Relaxed surfaces of NiSi (Pnma)

Miller indices refer to the conventional cell with roughly a = 5.2 Å, b = 3.3 Å, c = 5.6 Å. A slab's termination, or an adsorbate's site, needn't be the most stable one. Unless it was free, the lattice is the bulk crystal's, which may come from another functional.

A (011) slab with H2O added as an adsorbate (H2Ni32OSi32), relaxed in r2SCAN with the first 32 atoms held:
67
Lattice="5.1044 6.4918 0 -5.1044 6.4918 0 0 0 24.5136" pbc="T T F"
Si -0.869 3.839 5.878
Si -1.684 7.085 5.878
Si 3.421 7.085 5.878
Si -0.869 10.331 5.878
Ni -0.004 1.893 6.665
Ni -2.548 5.139 6.665
Ni 2.556 5.139 6.665
Ni -0.004 8.385 6.665
Ni -0.07 5.772 6.894
Ni -2.483 9.018 6.894
Ni 2.622 9.018 6.894
Ni -0.07 12.264 6.894
Si 0.933 3.838 7.6
Si -3.485 7.084 7.6
Si 1.619 7.084 7.6
Si 0.933 10.329 7.6
Si -0.946 2.343 8.646
Si -1.606 5.589 8.646
Si 3.498 5.589 8.646
Si -0.946 8.835 8.646
Ni 0.046 0.413 9.432
Ni -2.598 3.659 9.432
Ni 2.506 3.659 9.432
Ni 0.046 6.905 9.432
Ni -0.031 4.233 9.727
Ni -2.521 7.479 9.727
Ni 2.583 7.479 9.727
Ni -0.031 10.725 9.727
Si 0.925 2.301 10.521
Si -3.477 5.547 10.521
Si 1.628 5.547 10.521
Si 0.925 8.793 10.521
Si -1.615 3.983 11.488
Si -0.915 7.203 11.492
Si 4.18 7.213 11.493
Si -1.617 10.461 11.487
Ni 0.039 5.28 12.33
Ni -2.578 8.523 12.268
Ni 2.527 8.544 12.253
Ni 0.034 11.781 12.287
Ni -0.05 2.604 12.58
Ni -2.508 5.861 12.581
Ni 2.605 5.852 12.596
Ni -0.046 9.1 12.583
Si 1.633 3.902 13.345
Si 0.974 7.196 13.349
Si -4.145 7.181 13.383
Si 1.603 10.422 13.372
Si -1.65 2.417 14.402
Si -0.971 5.685 14.421
Si 4.177 5.682 14.421
Si -1.638 8.908 14.416
Ni 0.064 3.73 15.046
Ni 0.059 10.229 15.114
Ni -2.63 6.985 15.173
Ni 2.483 6.99 15.182
Ni 2.557 4.355 15.35
Ni 0.017 7.633 15.324
Ni -0.003 1.133 15.353
Ni -2.57 4.371 15.368
Si 0.881 5.645 16.007
Si 1.667 2.438 16.17
Si -4.26 5.666 16.176
Si 1.681 8.934 16.175
H -0.892 5.67 17.614
O 0.05 5.442 17.762
H 0.064 4.488 17.963

A (011) slab with NH3 added as an adsorbate (H3NNi32Si32), relaxed in r2SCAN with the first 32 atoms held:
68
Lattice="5.1044 6.4918 0 -5.1044 6.4918 0 0 0 24.5136" pbc="T T F"
Si -0.869 3.839 5.878
Si -1.684 7.085 5.878
Si 3.421 7.085 5.878
Si -0.869 10.331 5.878
Ni -0.004 1.893 6.665
Ni -2.548 5.139 6.665
Ni 2.556 5.139 6.665
Ni -0.004 8.385 6.665
Ni -0.07 5.772 6.894
Ni -2.483 9.018 6.894
Ni 2.622 9.018 6.894
Ni -0.07 12.264 6.894
Si 0.933 3.838 7.6
Si -3.485 7.084 7.6
Si 1.619 7.084 7.6
Si 0.933 10.329 7.6
Si -0.946 2.343 8.646
Si -1.606 5.589 8.646
Si 3.498 5.589 8.646
Si -0.946 8.835 8.646
Ni 0.046 0.413 9.432
Ni -2.598 3.659 9.432
Ni 2.506 3.659 9.432
Ni 0.046 6.905 9.432
Ni -0.031 4.233 9.727
Ni -2.521 7.479 9.727
Ni 2.583 7.479 9.727
Ni -0.031 10.725 9.727
Si 0.925 2.301 10.521
Si -3.477 5.547 10.521
Si 1.628 5.547 10.521
Si 0.925 8.793 10.521
Si -1.614 3.986 11.487
Si -0.916 7.205 11.491
Si 4.181 7.217 11.493
Si -1.615 10.464 11.486
Ni 0.037 5.283 12.334
Ni -2.578 8.527 12.264
Ni 2.529 8.548 12.251
Ni 0.036 11.785 12.287
Ni -0.051 2.609 12.581
Ni -2.508 5.864 12.579
Ni 2.609 5.855 12.591
Ni -0.046 9.101 12.583
Si 1.632 3.908 13.341
Si 0.98 7.198 13.341
Si -4.143 7.187 13.381
Si 1.603 10.425 13.37
Si -1.653 2.425 14.407
Si -0.97 5.696 14.428
Si 4.18 5.694 14.42
Si -1.643 8.922 14.413
Ni 0.063 3.742 15.046
Ni 0.061 10.239 15.11
Ni -2.632 6.998 15.165
Ni 2.481 6.995 15.177
Ni 0 1.145 15.349
Ni 2.561 4.367 15.337
Ni 0.016 7.651 15.299
Ni -2.572 4.377 15.363
Si 0.879 5.651 16.016
Si 1.666 2.457 16.178
Si -4.257 5.677 16.174
Si 1.678 8.933 16.183
H -0.852 5.584 17.743
N 0.167 5.568 17.82
H 0.447 4.696 18.267
H 0.468 6.359 18.384
